Relaxed point defects in Er4Zr3O12 (P-1)

Each is one defect in a periodic cell, named by the atoms that it adds and removes. Nearby atoms may have rearranged, and its site needn't be the most stable one. Unless it was free, the lattice is the bulk crystal's, which may come from another functional.

Tc in place of one Zr atom (Er16O48TcZr11, charge -1, atomic moments summing to 1.9 μB), loosely relaxed in r2SCAN:
76
Lattice="7.3194 -6.2343 0.0047 7.2576 1.2885 -6.2786 10.5214 4.9459 6.2742" pbc="T T T"
O 13.942 -3.038 -5.613
Er 11.728 -3.265 -5.444
O 10.137 -1.54 -5.156
Zr 14.559 -1.638 -4.256
O 7.517 0.33 -4.341
Zr 8.297 -1.597 -4.243
Er 11.38 -0.06 -3.847
O 11.351 -4.335 -3.555
O 12.471 -1.936 -3.606
O 10.313 1.898 -3.561
O 8.384 -2.988 -2.663
O 14.642 -3.011 -2.672
O 9.508 -0.599 -2.72
O 15.779 -0.615 -2.716
O 13.614 3.223 -2.681
Er 8.413 1.337 -2.486
Er 9.437 -4.897 -2.431
Er 14.71 1.335 -2.447
Zr 12.537 -3.348 -2.068
Zr 11.516 2.895 -2.061
O 5.993 0.922 -1.938
O 12.274 0.914 -1.941
O 18.546 0.92 -1.93
O 10.718 -3.407 -1.114
O 9.689 2.842 -1.124
O 15.952 2.818 -1.115
Er 9.15 -1.695 -0.858
Er 15.429 -1.706 -0.847
Er 14.437 4.552 -0.836
O 13.169 -1.864 -0.709
O 19.476 -1.871 -0.704
O 6.902 -1.837 -0.713
O 1.947 0.47 -0.404
O 8.24 0.522 -0.39
O 14.522 0.494 -0.374
O 20.797 0.492 -0.377
Tc 0.001 0.001 -0.001
Zr 6.273 0.012 0.004
Zr 12.55 0.001 -0.001
Zr 18.827 -0.01 -0.005
O 4.303 -0.49 0.375
O 10.578 -0.492 0.373
O 16.86 -0.52 0.388
O 23.154 -0.468 0.403
O 18.198 1.837 0.715
O 5.625 1.872 0.704
O 11.931 1.866 0.706
Er 10.663 -4.549 0.835
Er 9.67 1.708 0.846
Er 15.95 1.696 0.858
O 9.149 -2.817 1.114
O 15.411 -2.84 1.123
O 14.382 3.408 1.113
O 6.554 -0.917 1.93
O 12.826 -0.914 1.94
O 19.107 -0.92 1.938
Zr 13.585 -2.894 2.061
Zr 12.563 3.35 2.065
Er 10.39 -1.334 2.446
Er 15.663 4.9 2.431
Er 16.688 -1.335 2.485
O 11.487 -3.221 2.682
O 9.321 0.616 2.716
O 15.592 0.601 2.719
O 10.458 3.013 2.67
O 16.716 2.99 2.662
O 14.787 -1.896 3.56
O 12.629 1.938 3.603
O 13.748 4.337 3.554
Er 13.72 0.062 3.845
Zr 16.804 1.599 4.243
O 17.583 -0.328 4.34
Zr 10.54 1.64 4.254
O 14.964 1.541 5.155
Er 13.372 3.265 5.443
O 11.159 3.039 5.612

Tc in place of one Zr atom (Er16O48TcZr11, charge -3, atomic moments summing to 2 μB), loosely relaxed in r2SCAN:
76
Lattice="7.3194 -6.2343 0.0047 7.2576 1.2885 -6.2786 10.5214 4.9459 6.2742" pbc="T T T"
Zr 14.61 -4.772 -6.113
Er 11.699 -3.243 -5.463
O 10.144 -1.562 -5.139
Tc 14.569 -2.436 -4.363
O 7.574 0.269 -4.3
Zr 8.326 -1.646 -4.156
Er 11.522 -0.083 -3.859
O 12.579 -2.047 -3.719
O 11.268 -4.351 -3.594
O 10.389 1.835 -3.545
O 9.561 -0.659 -2.672
O 8.354 -3.036 -2.615
O 13.623 3.23 -2.628
O 15.948 -0.492 -2.477
Er 8.458 1.335 -2.493
Er 9.443 -4.915 -2.444
O 14.692 -3.024 -2.415
Er 14.697 1.267 -2.45
Zr 12.541 -3.37 -2.092
O 5.938 0.93 -1.972
Zr 11.525 2.855 -2.032
O 12.271 0.89 -1.896
O 18.567 0.939 -1.932
O 10.697 -3.412 -1.129
O 9.73 2.836 -1.098
O 15.963 2.826 -1.088
O 6.845 -1.675 -0.911
O 13.087 -1.795 -0.789
Er 9.091 -1.718 -0.797
Er 15.386 -1.675 -0.826
Er 14.42 4.537 -0.831
O 19.481 -1.881 -0.677
O 1.995 0.474 -0.416
O 20.793 0.477 -0.385
O 8.232 0.556 -0.393
O 14.474 0.509 -0.279
Zr 12.511 -0.027 0.025
Zr 18.812 -0.014 -0.018
O 6.574 -4.079 0.061
Zr 6.26 0.031 0.05
O 4.289 -0.534 0.354
O 10.528 -0.527 0.428
O 16.861 -0.499 0.427
O 23.162 -0.466 0.4
O 5.573 1.973 0.629
O 18.24 1.834 0.732
O 11.89 1.868 0.704
Er 9.639 1.693 0.85
Er 10.633 -4.528 0.856
Er 15.962 1.698 0.88
O 9.104 -2.944 1.14
O 15.386 -2.856 1.143
O 14.374 3.4 1.111
O 12.841 -0.958 1.939
O 19.131 -0.928 1.909
O 6.422 -0.57 1.968
Zr 12.547 3.348 2.037
Zr 13.561 -2.936 2.088
Er 10.294 -1.395 2.501
Er 16.664 -1.338 2.479
Er 15.663 4.897 2.462
O 16.716 2.979 2.633
O 11.48 -3.238 2.725
O 9.313 0.637 2.73
O 15.577 0.594 2.737
O 10.439 3.021 2.664
O 13.743 4.31 3.547
O 14.789 -1.896 3.584
O 12.592 1.932 3.571
Er 13.687 0.051 3.83
Zr 10.522 1.648 4.235
O 17.613 -0.436 4.259
Zr 16.78 1.557 4.304
O 14.85 1.551 5.102
Er 13.361 3.246 5.438
O 11.127 3.106 5.582

Tc in place of one Zr atom (Er16O48TcZr11, charge -2, atomic moments summing to 1 μB), loosely relaxed in r2SCAN:
76
Lattice="7.3194 -6.2343 0.0047 7.2576 1.2885 -6.2786 10.5214 4.9459 6.2742" pbc="T T T"
Zr 14.616 -4.833 -6.146
Er 11.698 -3.223 -5.437
O 10.148 -1.563 -5.144
O 7.557 0.3 -4.31
Tc 14.778 -2.16 -4.214
Zr 8.32 -1.634 -4.163
Er 11.558 -0.09 -3.869
O 12.634 -2.047 -3.663
O 11.279 -4.334 -3.578
O 10.451 1.828 -3.55
O 15.743 -0.719 -2.746
O 9.559 -0.639 -2.712
O 8.362 -3.028 -2.631
Er 8.506 1.395 -2.552
O 13.627 3.227 -2.647
Er 14.67 1.264 -2.485
Er 9.444 -4.907 -2.433
O 14.584 -3.1 -2.383
Zr 12.508 -3.373 -2.042
O 5.867 0.897 -1.966
Zr 11.548 2.859 -2.027
O 12.293 0.884 -1.891
O 18.509 0.9 -1.928
O 10.665 -3.403 -1.112
O 15.959 2.827 -1.091
O 9.727 2.854 -1.123
O 6.864 -1.723 -0.861
Er 9.111 -1.664 -0.842
Er 15.368 -1.701 -0.836
Er 14.427 4.539 -0.829
O 19.497 -1.868 -0.682
O 13.085 -1.81 -0.716
O 1.988 0.479 -0.392
O 20.796 0.494 -0.383
O 8.235 0.565 -0.438
O 14.515 0.478 -0.34
Zr 6.26 0.042 0.017
Zr 12.533 -0.015 0.028
Zr 18.822 -0.013 -0.007
O 6.631 -4.183 0.321
O 4.285 -0.524 0.339
O 10.543 -0.505 0.425
O 16.86 -0.509 0.388
O 23.158 -0.458 0.444
O 5.57 1.979 0.61
O 11.886 1.882 0.686
O 18.229 1.852 0.714
Er 9.631 1.689 0.835
Er 10.657 -4.531 0.866
Er 15.96 1.693 0.872
O 9.105 -2.869 1.08
O 15.387 -2.848 1.128
O 14.361 3.385 1.118
O 19.097 -0.932 1.929
O 6.405 -0.532 1.947
O 12.832 -0.938 1.961
Zr 12.527 3.335 2.046
Zr 13.559 -2.921 2.072
Er 10.312 -1.383 2.472
Er 16.668 -1.341 2.466
Er 15.619 4.865 2.481
O 11.475 -3.234 2.713
O 9.301 0.596 2.733
O 15.592 0.592 2.736
O 10.423 2.998 2.663
O 16.718 2.972 2.659
O 14.796 -1.902 3.579
O 12.592 1.913 3.583
O 13.714 4.309 3.551
Er 13.712 0.046 3.833
Zr 10.509 1.626 4.235
O 17.586 -0.41 4.308
Zr 16.798 1.571 4.321
O 14.902 1.544 5.128
Er 13.371 3.24 5.439
O 11.118 3.123 5.55

Tc in place of one Zr atom (Er32O96TcZr23, charge +3), relaxed in r2SCAN:
152
Lattice="1.966 2.5769 -12.5574 3.0726 -11.1803 -6.2693 -11.5662 1.2884 -6.2788" pbc="T T T"
O -3.457 -6.71 -22.363
O -6.442 -5.362 -21.514
Er -5.334 -7.22 -21.25
Zr -2.249 -5.716 -20.859
O -1.485 -7.697 -20.758
O -4.107 -5.773 -19.95
Er -5.671 -4.061 -19.67
O -7.947 -4.2 -19.601
O -9.138 2.27 -19.63
O -1.645 -4.237 -19.519
O 0.79 -8.159 -19.184
O -5.544 -8.099 -19.197
O -6.589 -1.849 -19.221
O -4.254 -2.864 -18.455
O -1.863 -6.738 -18.148
Er -4.12 -6.903 -17.983
Er 2.099 -6.849 -17.999
Er -5.16 -0.686 -17.98
O -5.698 -5.198 -17.719
O 0.591 -5.239 -17.72
O -6.75 1.041 -17.721
O -9.246 3.04 -17.104
O -8.265 -3.283 -16.92
O -2.013 -3.292 -16.895
Zr -7.511 -5.26 -16.777
Zr -1.258 -5.269 -16.778
Zr -8.55 0.921 -16.747
Er -4.436 -3.721 -16.386
Er 1.841 -3.738 -16.389
Er -5.483 2.53 -16.389
O 2.989 -5.618 -16.265
O 1.838 -8.005 -16.168
O -3.342 -5.609 -16.159
O -4.402 0.636 -16.171
O -4.48 -8 -16.108
O -5.516 -1.777 -16.113
O 0.778 -1.769 -16.104
O -6.328 -4.311 -15.266
O -0.045 -4.272 -15.289
O -8.477 -0.467 -15.26
O -7.421 1.98 -15.291
O -7.48 -6.719 -15.214
O -1.166 -6.668 -15.224
O -2.22 -0.428 -15.238
Er -6.289 -8.531 -15.013
Er -0.073 -8.545 -14.999
Er -7.381 -2.346 -14.993
Er -1.149 -2.333 -15.014
Zr 3.03 -7.002 -14.652
Zr -3.247 -6.996 -14.595
Zr -4.326 -0.774 -14.618
Zr 1.919 -0.83 -14.639
O -2.499 -8.97 -14.489
O 3.802 -8.981 -14.524
O 2.714 -2.776 -14.523
O -3.55 -2.745 -14.494
O -5.101 -7.121 -13.654
O 1.206 -7.067 -13.707
O -6.156 -0.837 -13.671
O 0.124 -0.803 -13.691
Er -1.462 0.842 -13.468
Er -6.649 -5.38 -13.374
Er -0.368 -5.349 -13.404
Er -7.697 0.874 -13.386
O -2.631 -5.525 -13.253
O -9.947 0.702 -13.251
O -3.694 0.701 -13.267
O -8.905 -5.651 -13.1
O -0.257 -9.384 -12.927
O -7.571 -3.207 -12.934
O -1.298 -3.143 -12.94
O -6.721 -9.361 -12.776
Zr -2.222 -9.88 -12.552
Zr -3.264 -3.657 -12.552
Zr 3.011 -3.648 -12.581
Zr -4.305 2.565 -12.554
Zr -9.538 -3.666 -12.524
O 0.193 2.048 -12.327
O -5.229 -4.172 -12.165
O 1.044 -4.107 -12.172
O -6.27 2.069 -12.179
O 2.378 -1.663 -12.006
O 3.42 -8.017 -11.855
O -3.896 -1.789 -11.852
O -2.833 -8.016 -11.838
Er 1.17 -8.188 -11.719
Er -6.16 -1.965 -11.701
Er 0.122 -1.935 -11.732
Er -5.065 -8.156 -11.637
O -1.426 -0.194 -11.451
O -6.652 -6.512 -11.414
O -0.372 -6.478 -11.434
O -7.733 -0.247 -11.398
O -2.977 -4.57 -10.611
O -9.241 -4.539 -10.582
O -10.329 1.666 -10.581
O -4.028 1.656 -10.616
Zr -8.446 -6.485 -10.466
Zr -2.202 -6.541 -10.487
Zr -9.558 -0.313 -10.453
Zr -3.28 -0.319 -10.511
Er -5.378 -4.982 -10.091
Er 0.854 -4.968 -10.112
Er -6.454 1.23 -10.106
Er -0.238 1.216 -10.093
O -4.307 -6.886 -9.867
O -5.361 -0.646 -9.881
O 0.952 -0.596 -9.891
O 0.894 -9.294 -9.814
O 1.95 -6.847 -9.846
O -6.482 -3.043 -9.816
O -0.199 -3.004 -9.839
O -7.305 -5.546 -9.002
O -1.011 -5.538 -8.992
O -2.047 0.686 -8.997
O -2.125 -7.951 -8.934
O -3.186 -1.706 -8.947
O -8.365 0.691 -8.936
O -9.517 -1.697 -8.839
Er -1.044 -9.845 -8.716
Er -8.368 -3.577 -8.717
Er -2.091 -3.594 -8.719
Zr 2.023 -8.235 -8.358
Zr 0.984 -2.055 -8.328
Zr -5.269 -2.045 -8.328
O -4.514 -4.023 -8.211
O 1.738 -4.031 -8.185
O 2.718 -10.356 -8.002
O 0.223 -8.356 -7.385
O -7.118 -2.076 -7.385
O -0.829 -2.117 -7.386
Er -1.367 -6.629 -7.125
Er -8.625 -0.467 -7.107
Er -2.408 -0.412 -7.122
O -4.665 -0.576 -6.958
O -2.273 -4.45 -6.65
Zr -4.247 -4.946 -6.274
Zr 0.983 1.289 -6.279
O 0.062 -5.465 -5.884
O -7.318 0.845 -5.922
O -0.983 0.784 -5.908
O -4.882 -3.078 -5.586
O 2.609 -9.583 -5.476
O 1.42 -3.114 -5.504
Er -0.856 -3.253 -5.435
O -2.42 -1.541 -5.155
O -5.043 0.383 -4.348
Zr -4.278 -1.599 -4.246
Er -1.193 -0.095 -3.856
O -0.085 -1.953 -3.591
O -3.07 -0.605 -2.742
Tc 0 0.001 -0.001

Tc in place of one Zr atom (Er32O96TcZr23, charge +1, atomic moments summing to 1.9 μB), relaxed in r2SCAN:
152
Lattice="1.966 2.5769 -12.5574 3.0726 -11.1803 -6.2693 -11.5662 1.2884 -6.2788" pbc="T T T"
O -3.464 -6.712 -22.374
O -6.446 -5.374 -21.499
Er -5.352 -7.25 -21.284
Zr -2.266 -5.718 -20.874
O -1.5 -7.697 -20.759
O -4.106 -5.772 -19.952
Er -5.674 -4.07 -19.676
O -7.939 -4.22 -19.566
O -9.069 2.142 -19.55
O -1.647 -4.237 -19.528
O -5.543 -8.103 -19.211
O 0.772 -8.132 -19.189
O -6.588 -1.86 -19.218
O -4.251 -2.869 -18.456
O -1.861 -6.74 -18.135
Er -4.122 -6.907 -17.986
Er 2.173 -6.895 -18.005
Er -5.166 -0.67 -17.987
O -5.693 -5.201 -17.715
O 0.601 -5.228 -17.712
O -6.746 1.035 -17.717
O -9.309 2.978 -16.978
O -8.271 -3.279 -16.905
O -1.997 -3.29 -16.895
Zr -7.518 -5.26 -16.774
Zr -1.239 -5.271 -16.776
Zr -8.568 0.97 -16.774
Er -4.435 -3.716 -16.387
Er 1.848 -3.726 -16.385
Er -5.482 2.524 -16.39
O -3.339 -5.602 -16.163
O 2.969 -5.614 -16.219
O -4.389 0.642 -16.166
O -4.475 -7.998 -16.111
O 1.835 -8.004 -16.147
O -5.506 -1.762 -16.115
O 0.78 -1.76 -16.104
O -6.321 -4.277 -15.27
O -0.036 -4.272 -15.277
O -7.381 1.971 -15.283
O -7.445 -6.679 -15.224
O -1.164 -6.672 -15.224
O -8.483 -0.439 -15.235
O -2.205 -0.428 -15.232
Er -6.351 -8.548 -14.987
Er -0.059 -8.548 -15
Er -7.383 -2.319 -14.997
Er -1.122 -2.323 -15.006
Zr -3.265 -7.003 -14.609
Zr 3.025 -7.003 -14.632
Zr -4.308 -0.765 -14.616
Zr 1.941 -0.773 -14.623
O -2.505 -8.976 -14.489
O 3.783 -8.98 -14.502
O -3.546 -2.742 -14.492
O 2.722 -2.745 -14.501
O -5.101 -7.095 -13.662
O 1.2 -7.065 -13.691
O -6.136 -0.823 -13.671
O 0.135 -0.817 -13.676
Er -6.648 -5.365 -13.395
Er -0.379 -5.361 -13.401
Er -7.7 0.877 -13.4
Er -1.425 0.867 -13.433
O -2.64 -5.525 -13.259
O -9.953 0.706 -13.25
O -3.676 0.71 -13.266
O -8.904 -5.571 -13.2
O -0.258 -9.385 -12.927
O -7.569 -3.17 -12.929
O -1.295 -3.153 -12.935
O -6.662 -9.367 -12.841
Zr -2.227 -9.886 -12.553
Zr -3.263 -3.658 -12.552
Zr 3.007 -3.651 -12.564
Zr -4.3 2.57 -12.553
Zr -9.534 -3.664 -12.541
O 0.134 2.055 -12.262
O -5.231 -4.162 -12.17
O 1.043 -4.145 -12.176
O -6.269 2.069 -12.178
O 3.427 -8.021 -11.855
O 2.378 -1.744 -11.906
O -2.85 -8.026 -11.839
O -3.886 -1.79 -11.846
Er -5.101 -8.181 -11.671
Er 1.173 -8.192 -11.705
Er -6.148 -1.955 -11.705
Er 0.122 -1.95 -11.71
O -6.661 -6.498 -11.429
O -0.39 -6.492 -11.434
O -7.726 -0.251 -11.414
O -1.426 -0.22 -11.443
O -9.248 -4.57 -10.604
O -2.98 -4.573 -10.612
O -10.31 1.664 -10.603
O -4.022 1.66 -10.616
Zr -2.219 -6.55 -10.489
Zr -8.468 -6.542 -10.482
Zr -9.552 -0.313 -10.473
Zr -3.262 -0.313 -10.496
Er -5.405 -4.992 -10.099
Er 0.857 -4.996 -10.108
Er -6.468 1.233 -10.105
Er -0.176 1.233 -10.118
O -4.322 -6.887 -9.873
O 1.956 -6.876 -9.871
O -5.362 -0.644 -9.881
O 0.919 -0.636 -9.882
O 0.855 -9.287 -9.822
O -6.49 -3.043 -9.829
O -0.205 -3.038 -9.835
O -7.306 -5.556 -9.001
O -1.02 -5.553 -8.99
O -8.362 0.688 -8.957
O -2.051 0.682 -8.995
O -2.137 -7.957 -8.939
O -9.495 -1.702 -8.886
O -3.188 -1.714 -8.942
Er -1.045 -9.839 -8.716
Er -8.375 -3.59 -8.72
Er -2.091 -3.599 -8.718
Zr 2.042 -8.285 -8.331
Zr 0.992 -2.055 -8.331
Zr -5.287 -2.044 -8.33
O -4.529 -4.025 -8.21
O 1.745 -4.036 -8.2
O 2.783 -10.293 -8.128
O 0.22 -8.351 -7.388
O -7.127 -2.087 -7.393
O -0.834 -2.114 -7.391
Er -1.36 -6.645 -7.118
Er -8.698 -0.423 -7.101
Er -2.405 -0.409 -7.119
O -4.666 -0.575 -6.97
O -2.275 -4.446 -6.649
Zr -4.246 -4.946 -6.274
Zr 0.984 1.288 -6.279
O 0.062 -5.455 -5.887
O -7.3 0.817 -5.916
O -0.983 0.788 -5.894
O 2.543 -9.456 -5.555
O -4.88 -3.078 -5.577
O 1.412 -3.095 -5.539
Er -0.853 -3.245 -5.429
O -2.421 -1.544 -5.153
O -5.027 0.381 -4.346
Zr -4.26 -1.597 -4.231
Er -1.174 -0.065 -3.822
O -0.08 -1.941 -3.606
O -3.063 -0.604 -2.731
Tc 0.001 0 0

Tc in place of one Zr atom (Er32O96TcZr23, atomic moments summing to 2.9 μB), relaxed in r2SCAN:
152
Lattice="1.966 2.5769 -12.5574 3.0726 -11.1803 -6.2693 -11.5662 1.2884 -6.2788" pbc="T T T"
O -3.472 -6.708 -22.379
O -6.453 -5.374 -21.497
Er -5.361 -7.252 -21.288
Zr -2.273 -5.715 -20.88
O -1.514 -7.694 -20.763
O -4.107 -5.771 -19.951
Er -5.673 -4.07 -19.677
O -7.932 -4.23 -19.547
O -1.65 -4.235 -19.533
O -9.013 2.059 -19.548
O -5.544 -8.102 -19.211
O 0.745 -8.11 -19.203
O -6.588 -1.869 -19.211
O -4.249 -2.872 -18.455
O -1.865 -6.741 -18.127
Er -4.123 -6.906 -17.982
Er 2.183 -6.916 -17.998
Er -5.167 -0.667 -17.989
O -5.691 -5.204 -17.71
O 0.588 -5.207 -17.71
O -6.739 1.028 -17.716
O -9.321 2.971 -16.964
O -8.272 -3.284 -16.899
O -1.997 -3.286 -16.894
Zr -7.518 -5.263 -16.769
Zr -1.237 -5.265 -16.772
Zr -8.571 0.98 -16.792
Er -4.434 -3.715 -16.387
Er 1.843 -3.715 -16.386
Er -5.485 2.521 -16.39
O -3.339 -5.598 -16.158
O 2.946 -5.601 -16.18
O -4.384 0.643 -16.163
O -4.466 -7.997 -16.11
O 1.818 -7.994 -16.122
O -5.5 -1.761 -16.115
O 0.775 -1.756 -16.109
O -6.318 -4.272 -15.269
O -0.038 -4.27 -15.268
O -7.384 1.973 -15.287
O -7.438 -6.677 -15.222
O -1.163 -6.67 -15.221
O -8.484 -0.432 -15.237
O -2.202 -0.43 -15.234
Er -6.356 -8.561 -14.975
Er -0.06 -8.549 -14.994
Er -7.384 -2.312 -15.002
Er -1.11 -2.317 -15.001
Zr -3.264 -7.006 -14.611
Zr 3.017 -6.999 -14.621
Zr -4.298 -0.763 -14.614
Zr 1.963 -0.753 -14.603
O -2.502 -8.979 -14.487
O 3.781 -8.978 -14.497
O -3.545 -2.742 -14.491
O 2.727 -2.741 -14.492
O -5.093 -7.077 -13.666
O 1.193 -7.061 -13.673
O -6.13 -0.819 -13.677
O 0.134 -0.827 -13.676
Er -6.651 -5.364 -13.396
Er -0.381 -5.363 -13.397
Er -7.702 0.877 -13.408
Er -1.402 0.882 -13.411
O -2.64 -5.525 -13.257
O -9.955 0.71 -13.256
O -3.67 0.712 -13.263
O -8.906 -5.542 -13.23
O -6.573 -9.41 -12.903
O -0.252 -9.387 -12.922
O -7.569 -3.157 -12.933
O -1.295 -3.157 -12.93
Zr -3.264 -3.658 -12.553
Zr 3.008 -3.657 -12.561
Zr -4.303 2.573 -12.556
Zr -2.224 -9.888 -12.549
Zr -9.535 -3.659 -12.544
O -5.232 -4.159 -12.175
O 1.042 -4.158 -12.172
O -6.275 2.072 -12.183
O 0.046 2.095 -12.203
O 2.379 -1.774 -11.875
O -2.857 -8.028 -11.843
O 3.428 -8.025 -11.849
O -3.888 -1.79 -11.848
Er -5.125 -8.198 -11.695
Er 1.174 -8.193 -11.698
Er -6.147 -1.953 -11.708
Er 0.123 -1.952 -11.709
O -6.661 -6.488 -11.429
O -0.397 -6.496 -11.428
O -7.72 -0.254 -11.432
O -1.434 -0.238 -11.439
O -9.255 -4.574 -10.613
O -2.982 -4.573 -10.614
O -10.308 1.663 -10.609
O -4.025 1.664 -10.618
Zr -8.49 -6.563 -10.502
Zr -2.229 -6.552 -10.491
Zr -9.544 -0.316 -10.484
Zr -3.264 -0.31 -10.494
Er -5.417 -4.999 -10.104
Er 0.857 -5.003 -10.103
Er -6.467 1.233 -10.111
Er -0.172 1.246 -10.131
O -4.325 -6.885 -9.872
O 1.956 -6.883 -9.868
O -5.364 -0.646 -9.884
O 0.911 -0.638 -9.883
O 0.857 -9.289 -9.819
O -6.489 -3.046 -9.837
O -0.209 -3.044 -9.836
O -7.302 -5.56 -8.996
O -1.027 -5.555 -8.991
O -8.345 0.679 -8.984
O -2.061 0.682 -8.996
O -2.143 -7.958 -8.942
O -9.473 -1.714 -8.925
O -3.188 -1.718 -8.947
Er -1.042 -9.836 -8.716
Er -8.371 -3.6 -8.72
Er -2.093 -3.601 -8.719
Zr 2.044 -8.296 -8.313
Zr 0.991 -2.052 -8.336
Zr -5.29 -2.05 -8.333
O -4.53 -4.03 -8.211
O 1.745 -4.032 -8.206
O 2.794 -10.286 -8.142
O 0.212 -8.343 -7.389
O -7.115 -2.108 -7.395
O -0.837 -2.112 -7.395
Er -1.361 -6.648 -7.117
Er -8.71 -0.399 -7.107
Er -2.404 -0.41 -7.123
O -4.662 -0.574 -6.979
O -2.278 -4.444 -6.65
Zr -4.247 -4.946 -6.274
Zr 0.983 1.288 -6.279
O 0.061 -5.447 -5.895
O -7.273 0.794 -5.903
O -0.984 0.787 -5.894
O 2.485 -9.373 -5.558
O -4.877 -3.081 -5.573
O 1.405 -3.086 -5.558
Er -0.855 -3.245 -5.428
O -2.42 -1.544 -5.155
O -5.014 0.378 -4.342
Zr -4.254 -1.601 -4.225
Er -1.166 -0.063 -3.818
O -0.074 -1.941 -3.609
O -3.055 -0.607 -2.726
Tc 0 0 0

Tc in place of one Zr atom (Er32O96TcZr23, charge +2, atomic moments summing to 1 μB), relaxed in r2SCAN:
152
Lattice="1.966 2.5769 -12.5574 3.0726 -11.1803 -6.2693 -11.5662 1.2884 -6.2788" pbc="T T T"
O -3.464 -6.711 -22.373
O -6.441 -5.364 -21.517
Er -5.343 -7.238 -21.274
Zr -2.262 -5.718 -20.872
O -1.503 -7.698 -20.763
O -4.111 -5.77 -19.955
Er -5.674 -4.064 -19.674
O -7.946 -4.201 -19.594
O -9.162 2.264 -19.609
O -1.649 -4.238 -19.527
O -5.547 -8.101 -19.208
O 0.761 -8.135 -19.196
O -6.59 -1.847 -19.218
O -4.254 -2.865 -18.459
O -1.868 -6.742 -18.137
Er -4.126 -6.906 -17.984
Er 2.13 -6.897 -18.011
Er -5.163 -0.671 -17.984
O -5.696 -5.196 -17.72
O 0.593 -5.244 -17.719
O -6.761 1.042 -17.725
O -9.291 2.984 -17.034
O -8.269 -3.275 -16.915
O -2.005 -3.29 -16.896
Zr -7.513 -5.257 -16.776
Zr -1.25 -5.272 -16.777
Zr -8.563 0.948 -16.753
Er -4.435 -3.716 -16.388
Er 1.844 -3.748 -16.396
Er -5.482 2.526 -16.386
O 2.992 -5.627 -16.275
O 1.831 -8.003 -16.155
O -3.342 -5.603 -16.161
O -4.397 0.64 -16.169
O -4.476 -7.998 -16.106
O -5.511 -1.765 -16.115
O 0.78 -1.775 -16.106
O -6.325 -4.288 -15.269
O -0.039 -4.274 -15.283
O -7.397 1.971 -15.284
O -7.457 -6.686 -15.22
O -1.166 -6.669 -15.223
O -8.484 -0.456 -15.246
O -2.211 -0.427 -15.234
Er -6.331 -8.541 -14.988
Er -0.064 -8.546 -15.001
Er -7.38 -2.331 -14.994
Er -1.141 -2.33 -15.01
Zr 3.03 -6.999 -14.652
Zr -3.259 -6.999 -14.603
Zr -4.314 -0.768 -14.616
Zr 1.92 -0.826 -14.638
O -2.501 -8.974 -14.487
O 3.792 -8.973 -14.516
O 2.718 -2.773 -14.521
O -3.549 -2.743 -14.494
O -5.101 -7.099 -13.658
O 1.209 -7.06 -13.699
O -6.147 -0.83 -13.671
O 0.128 -0.809 -13.686
Er -6.645 -5.376 -13.387
Er -0.373 -5.355 -13.402
Er -7.703 0.872 -13.391
Er -1.438 0.865 -13.441
O -2.634 -5.524 -13.256
O -9.955 0.703 -13.252
O -3.685 0.708 -13.267
O -8.901 -5.641 -13.114
O -0.25 -9.381 -12.928
O -7.573 -3.195 -12.933
O -1.296 -3.147 -12.938
O -6.649 -9.391 -12.838
Zr -3.263 -3.657 -12.553
Zr 3.009 -3.642 -12.572
Zr -4.312 2.567 -12.556
Zr -2.215 -9.881 -12.549
Zr -9.536 -3.672 -12.533
O 0.122 2.076 -12.268
O -5.231 -4.168 -12.167
O 1.046 -4.12 -12.173
O -6.277 2.067 -12.177
O 2.374 -1.674 -11.991
O 3.428 -8.018 -11.853
O -2.842 -8.022 -11.838
O -3.893 -1.791 -11.85
Er -5.089 -8.18 -11.665
Er 1.176 -8.187 -11.714
Er -6.154 -1.96 -11.704
Er 0.118 -1.939 -11.719
O -6.655 -6.505 -11.42
O -0.38 -6.485 -11.434
O -7.736 -0.255 -11.406
O -1.426 -0.216 -11.448
O -2.978 -4.571 -10.611
O -9.246 -4.541 -10.585
O -10.319 1.659 -10.59
O -4.026 1.66 -10.618
Zr -8.447 -6.489 -10.467
Zr -2.213 -6.546 -10.49
Zr -9.556 -0.316 -10.454
Zr -3.268 -0.316 -10.502
Er -5.387 -4.985 -10.096
Er 0.853 -4.983 -10.112
Er -6.463 1.231 -10.104
Er -0.197 1.226 -10.118
O -4.316 -6.887 -9.872
O 1.956 -6.859 -9.86
O -5.361 -0.645 -9.882
O 0.93 -0.629 -9.885
O 0.87 -9.285 -9.822
O -6.488 -3.041 -9.822
O -0.203 -3.027 -9.837
O -7.307 -5.54 -9
O -1.016 -5.55 -8.99
O -8.358 0.689 -8.951
O -2.051 0.683 -8.999
O -2.13 -7.955 -8.936
O -3.185 -1.711 -8.944
O -9.519 -1.688 -8.83
Er -1.045 -9.841 -8.72
Er -8.371 -3.567 -8.71
Er -2.092 -3.599 -8.718
Zr 2.036 -8.263 -8.353
Zr 0.986 -2.058 -8.33
Zr -5.277 -2.043 -8.329
O -4.522 -4.025 -8.21
O 1.742 -4.04 -8.191
O 2.764 -10.299 -8.072
O 0.234 -8.357 -7.38
O -7.12 -2.07 -7.387
O -0.831 -2.119 -7.386
Er -1.364 -6.644 -7.122
Er -8.657 -0.417 -7.095
Er -2.402 -0.409 -7.121
O -4.66 -0.573 -6.969
O -2.273 -4.45 -6.647
Zr -4.247 -4.946 -6.274
Zr 0.983 1.289 -6.279
O 0.062 -5.467 -5.887
O -7.288 0.82 -5.91
O -0.98 0.787 -5.897
O -4.878 -3.077 -5.578
O 2.635 -9.579 -5.496
O 1.419 -3.114 -5.511
Er -0.853 -3.25 -5.432
O -2.416 -1.544 -5.15
O -5.024 0.383 -4.343
Zr -4.265 -1.597 -4.234
Er -1.184 -0.076 -3.831
O -0.086 -1.95 -3.589
O -3.063 -0.603 -2.732
Tc 0 0 0
